Relaxed structures: R-3c LaAlO3(01-12) on Aem2 Bi2TeO5(100)

3 cells of LaAlO3(01-12) on 2 of Bi2TeO5(100), with [2-1-10] along [001]; the film is strained by +2.7% and +2.6% in the plane and −1.7% along its normal. The learned potential PET-MAD placed the film on the substrate, for up to three pairs of terminations. DFT then relaxed up to 6 Å on each side of the interface, with the rest of the substrate held and the rest of the film rigid, and the same atoms of each slab alone.

The interface (30 Al, 32 Bi, 30 La, 170 O and 16 Te atoms), relaxed in r2SCAN+rVV10:
278
Lattice="5.4944 0 0 0 16.4394 0 0 0 56" pbc="T T F"
O 1.599 2.393 7.187
O 1.614 5.812 7.189
O 4.346 10.613 7.187
O 4.361 14.032 7.189
Bi 0.242 4.11 7.77
Bi 2.99 12.329 7.77
Te 2.973 1.324 7.884
Te 2.977 6.899 7.882
Te 0.226 9.543 7.884
Te 0.23 15.119 7.882
O 4.063 2.601 8.725
O 4.079 5.635 8.728
O 1.316 10.82 8.725
O 1.332 13.855 8.728
O 2.122 0.672 9.415
O 2.12 7.555 9.409
O 4.869 8.892 9.415
O 4.867 15.774 9.409
O 0.898 4.103 9.708
O 3.645 12.323 9.708
Bi 2.832 4.109 10.747
Bi 0.085 12.329 10.747
Bi 0.23 1.394 10.872
Bi 0.229 6.827 10.873
Bi 2.977 9.614 10.872
Bi 2.976 15.047 10.873
O 1.771 2.643 11.924
O 1.771 5.577 11.924
O 4.518 10.863 11.924
O 4.518 13.796 11.924
O 1.351 0 12.134
O 4.098 0 12.134
O 1.351 8.22 12.134
O 4.098 8.22 12.134
O 4.518 2.643 12.343
O 4.518 5.577 12.343
O 1.771 10.863 12.343
O 1.771 13.796 12.343
Bi 2.979 1.397 13.396
Bi 2.979 6.823 13.396
Bi 0.232 9.617 13.396
Bi 0.232 15.043 13.396
Bi 0.078 4.11 13.522
Bi 2.825 12.329 13.522
O 3.633 4.11 14.543
O 0.886 12.329 14.543
O 4.872 0.735 14.865
O 4.872 7.485 14.865
O 2.125 8.954 14.865
O 2.125 15.705 14.865
O 1.323 2.611 15.545
O 1.323 5.608 15.545
O 4.07 10.831 15.545
O 4.07 13.828 15.545
Te 0.278 1.31 16.389
Te 0.278 6.91 16.389
Te 3.025 9.53 16.389
Te 3.025 15.129 16.389
Bi 2.903 4.11 16.472
Bi 0.156 12.329 16.472
O 4.426 2.386 17.137
O 4.426 5.833 17.137
O 1.679 10.606 17.137
O 1.679 14.053 17.137
O 1.679 2.386 18.651
O 1.679 5.833 18.651
O 4.426 10.606 18.651
O 4.426 14.053 18.651
Bi 0.156 4.11 19.317
Bi 2.903 12.329 19.317
Te 3.025 1.31 19.399
Te 3.025 6.91 19.399
Te 0.278 9.53 19.399
Te 0.278 15.129 19.399
O 4.07 2.611 20.243
O 4.07 5.608 20.243
O 1.323 10.831 20.243
O 1.323 13.828 20.243
O 2.125 0.735 20.923
O 2.125 7.485 20.923
O 4.872 8.954 20.923
O 4.872 15.705 20.923
O 0.886 4.11 21.245
O 3.633 12.329 21.245
Bi 2.825 4.11 22.267
Bi 0.078 12.329 22.267
Bi 0.232 1.397 22.392
Bi 0.232 6.823 22.392
Bi 2.979 9.617 22.392
Bi 2.979 15.043 22.392
O 1.771 2.643 23.445
O 1.771 5.577 23.445
O 4.518 10.863 23.445
O 4.518 13.796 23.445
O 1.351 0 23.655
O 4.098 0 23.655
O 1.351 8.22 23.655
O 4.098 8.22 23.655
O 4.411 2.687 23.783
O 4.422 5.52 23.772
O 1.692 10.912 23.789
O 1.757 13.773 23.758
Bi 2.968 1.408 24.822
Bi 3.035 6.755 24.89
Bi 0.162 9.511 24.874
Bi 0.23 14.881 24.876
Bi 5.448 4.033 25.14
Bi 2.627 12.302 25.079
O 0.696 12.702 25.89
O 3.374 4.25 26.007
O 5.235 7.212 25.962
O 2.54 9.498 26.1
O 3.029 14.941 26.116
O 5.337 1.939 26.235
O 0.764 5.179 27.521
Te 0.219 6.985 27.814
Te 2.926 9.57 27.909
O 4.758 9.831 27.864
Te 2.874 15.181 27.946
Bi 2.861 4.268 27.985
Te 0.147 1.447 28.098
O 1.875 2.254 28.072
Bi 0.199 12.324 28.086
O 3.886 6.641 28.232
O 2.414 11.386 28.188
O 1.383 14.201 28.452
O 4.401 2.736 28.708
O 4.064 13.948 28.675
O 0.605 6.854 30.129
O 0.576 1.262 30.156
O 0.514 12.261 30.236
La 2.963 1.484 30.444
La 2.966 6.902 30.48
La 2.891 12.459 30.458
O 4.295 0.067 31.947
O 4.35 2.77 31.936
O 4.324 5.534 31.942
Al 0.269 6.891 31.944
O 4.314 8.265 31.905
Al 0.258 1.362 31.977
O 4.258 11.035 31.971
Al 0.205 12.336 32.014
O 4.327 13.745 31.991
O 1.78 2.783 32.121
O 1.738 0.033 32.218
O 1.762 5.499 32.2
O 1.743 8.268 32.184
O 1.754 13.759 32.181
Al 3.103 4.152 32.254
Al 3.058 9.642 32.266
O 1.713 10.978 32.251
Al 3.079 15.124 32.27
La 0.335 4.148 33.812
La 0.316 9.619 33.839
La 0.318 15.093 33.829
O 0.131 1.424 33.871
O 0.116 6.896 33.861
O 0.115 12.376 33.891
La 3.074 1.411 33.984
O 3.28 4.106 34.002
La 3.073 6.902 33.987
O 3.28 9.572 34.012
La 3.057 12.38 33.984
O 3.267 15.095 34.018
O 1.74 0.092 35.648
O 1.74 5.565 35.631
O 1.738 11.039 35.643
O 1.617 2.829 35.657
O 1.616 8.299 35.663
O 1.615 13.786 35.664
Al 0.314 1.396 35.78
Al 3.067 4.138 35.816
Al 0.312 6.872 35.778
Al 3.064 9.62 35.82
Al 0.308 12.353 35.784
Al 3.063 15.103 35.823
O 4.372 2.705 35.944
O 4.504 5.441 35.91
O 4.372 8.184 35.944
O 4.504 10.921 35.91
O 4.372 13.664 35.944
O 4.504 16.401 35.91
La 0.326 4.137 37.649
La 0.326 9.617 37.649
La 0.326 15.097 37.649
O 0.514 1.364 37.65
La 3.05 1.391 37.652
O 2.864 4.163 37.651
O 0.514 6.843 37.65
La 3.05 6.871 37.652
O 2.864 9.643 37.651
O 0.514 12.323 37.65
La 3.05 12.351 37.652
O 2.864 15.122 37.651
O 4.368 0.087 39.391
O 4.5 2.824 39.357
O 4.368 5.567 39.391
O 4.5 8.303 39.357
O 4.368 11.046 39.391
O 4.5 13.783 39.357
Al 0.315 1.389 39.508
Al 3.062 4.129 39.508
Al 0.315 6.869 39.508
Al 3.062 9.608 39.508
Al 0.315 12.349 39.508
Al 3.062 15.088 39.508
O 1.757 2.691 39.626
O 1.757 8.171 39.626
O 1.757 13.65 39.626
O 1.625 5.434 39.66
O 1.625 10.914 39.66
O 1.625 16.394 39.66
O 0.117 1.412 41.366
La 3.073 1.387 41.365
La 0.303 4.12 41.368
O 3.261 4.093 41.366
O 0.117 6.892 41.366
La 3.073 6.867 41.365
La 0.303 9.6 41.368
O 3.261 9.573 41.366
La 3.073 12.347 41.365
O 0.117 12.372 41.366
La 0.303 15.08 41.368
O 3.261 15.053 41.366
O 1.752 0.073 43.073
O 1.621 2.816 43.107
O 1.752 5.553 43.073
O 1.621 8.296 43.107
O 1.752 11.033 43.073
O 1.621 13.776 43.107
Al 0.315 1.378 43.224
Al 3.062 4.119 43.224
Al 0.315 6.858 43.224
Al 3.062 9.598 43.224
Al 0.315 12.338 43.224
Al 3.062 15.078 43.224
O 4.504 5.42 43.342
O 4.504 10.9 43.342
O 4.504 16.38 43.342
O 4.372 2.684 43.376
O 4.372 8.164 43.376
O 4.372 13.643 43.376
La 3.055 1.364 45.032
O 2.82 4.146 45.007
La 3.055 6.844 45.032
O 2.82 9.626 45.007
La 3.055 12.323 45.032
O 2.82 15.105 45.007
O 0.521 1.357 45.153
La 0.293 4.105 45.193
O 0.521 6.836 45.153
La 0.293 9.585 45.193
O 0.521 12.316 45.153
La 0.293 15.064 45.193
O 4.357 2.779 46.807
Al 3.022 4.115 46.751
O 4.353 5.472 46.817
O 4.357 8.259 46.807
Al 3.022 9.595 46.751
O 4.353 10.952 46.817
O 4.357 13.739 46.807
Al 3.022 15.075 46.751
O 4.353 16.432 46.817
O 1.82 0.005 47.112
Al 0.494 1.36 47.066
O 1.833 2.713 47.075
O 1.82 5.484 47.112
Al 0.494 6.84 47.066
O 1.833 8.193 47.075
O 1.82 10.964 47.112
Al 0.494 12.319 47.066
O 1.833 13.673 47.075
La 3.406 1.38 48.542
La 3.406 6.86 48.542
La 3.406 12.34 48.542
O 0.006 1.39 48.807
O 0.006 6.87 48.807
O 0.006 12.35 48.807

The strained slab of R-3c LaAlO3(01-12) alone (30 Al, 30 La and 90 O atoms), relaxed in r2SCAN+rVV10:
150
Lattice="5.4944 0 0 0 16.4394 0 0 0 32" pbc="T T F"
O 0.669 1.383 6.69
O 0.669 6.863 6.69
O 0.669 12.343 6.69
La 2.791 1.387 6.966
La 2.791 6.867 6.966
La 2.791 12.346 6.966
O 4.295 0.045 8.41
Al 0.179 1.406 8.431
O 4.3 2.758 8.378
O 4.295 5.525 8.41
Al 0.179 6.886 8.431
O 4.3 8.237 8.378
O 4.295 11.005 8.41
Al 0.179 12.366 8.431
O 4.3 13.717 8.378
O 1.763 2.78 8.701
O 1.763 5.47 8.712
O 1.763 8.259 8.701
O 1.763 10.95 8.712
O 1.763 13.739 8.701
O 1.763 16.43 8.712
Al 3.099 4.131 8.756
Al 3.099 9.611 8.756
Al 3.099 15.091 8.756
O 0.101 1.404 10.347
La 0.341 4.146 10.315
O 0.101 6.883 10.347
La 0.341 9.626 10.315
O 0.101 12.363 10.347
La 0.341 15.106 10.315
La 3.068 1.405 10.47
O 3.317 4.101 10.501
La 3.068 6.885 10.47
O 3.317 9.581 10.501
La 3.068 12.365 10.47
O 3.317 15.06 10.501
O 1.744 0.072 12.118
O 1.627 2.811 12.142
O 1.744 5.552 12.118
O 1.627 8.291 12.142
O 1.744 11.031 12.118
O 1.627 13.771 12.142
Al 0.313 1.386 12.263
Al 3.082 4.128 12.306
Al 0.313 6.866 12.263
Al 3.082 9.607 12.306
Al 0.313 12.346 12.263
Al 3.082 15.087 12.306
O 4.383 2.695 12.433
O 4.514 5.431 12.399
O 4.383 8.175 12.433
O 4.514 10.911 12.399
O 4.383 13.654 12.433
O 4.514 16.391 12.399
O 0.524 1.354 14.139
La 3.061 1.381 14.142
La 0.337 4.128 14.138
O 2.875 4.153 14.14
O 0.524 6.834 14.139
La 3.061 6.861 14.142
La 0.337 9.607 14.138
O 2.875 9.633 14.14
O 0.524 12.313 14.139
La 3.061 12.341 14.142
La 0.337 15.087 14.138
O 2.875 15.112 14.14
O 4.511 2.814 15.846
O 4.511 8.293 15.846
O 4.511 13.773 15.846
O 4.379 0.077 15.88
O 4.379 5.557 15.88
O 4.379 11.036 15.88
Al 0.326 1.379 15.998
Al 3.073 4.119 15.998
Al 0.326 6.859 15.998
Al 3.073 9.598 15.998
Al 0.326 12.339 15.998
Al 3.073 15.078 15.998
O 1.767 2.681 16.115
O 1.635 5.424 16.149
O 1.767 8.161 16.115
O 1.635 10.904 16.149
O 1.767 13.64 16.115
O 1.635 16.384 16.149
O 0.128 1.402 17.856
La 3.084 1.377 17.854
La 0.314 4.111 17.858
O 3.272 4.083 17.855
O 0.128 6.882 17.856
La 3.084 6.857 17.854
La 0.314 9.59 17.858
O 3.272 9.563 17.855
La 3.084 12.337 17.854
O 0.128 12.362 17.856
O 3.272 15.043 17.855
La 0.314 15.07 17.858
O 1.763 0.063 19.562
O 1.632 2.806 19.596
O 1.763 5.543 19.562
O 1.632 8.286 19.596
O 1.763 11.023 19.562
O 1.632 13.766 19.596
Al 0.326 1.368 19.713
Al 3.073 4.109 19.714
Al 0.326 6.848 19.713
Al 3.073 9.588 19.714
Al 0.326 12.328 19.713
Al 3.073 15.068 19.714
O 4.514 5.41 19.831
O 4.514 10.89 19.831
O 4.514 16.37 19.831
O 4.383 2.674 19.865
O 4.383 8.154 19.865
O 4.383 13.633 19.865
La 3.065 1.354 21.521
O 2.831 4.136 21.496
La 3.065 6.834 21.521
O 2.831 9.616 21.496
La 3.065 12.314 21.521
O 2.831 15.095 21.496
O 0.532 1.347 21.642
O 0.532 6.827 21.642
O 0.532 12.306 21.642
La 0.304 4.095 21.682
La 0.304 9.575 21.682
La 0.304 15.054 21.682
Al 3.033 4.106 23.24
Al 3.033 9.585 23.24
Al 3.033 15.065 23.24
O 4.367 2.769 23.296
O 4.363 5.462 23.306
O 4.367 8.249 23.296
O 4.363 10.942 23.306
O 4.367 13.729 23.296
O 4.363 16.422 23.306
Al 0.505 1.35 23.555
O 1.843 2.703 23.564
O 1.83 5.474 23.601
Al 0.505 6.83 23.555
O 1.843 8.183 23.564
O 1.83 10.954 23.601
Al 0.505 12.309 23.555
O 1.843 13.663 23.564
O 1.83 16.434 23.601
La 3.416 1.371 25.032
La 3.416 6.85 25.032
La 3.416 12.33 25.032
O 0.017 1.38 25.297
O 0.017 6.86 25.297
O 0.017 12.34 25.297
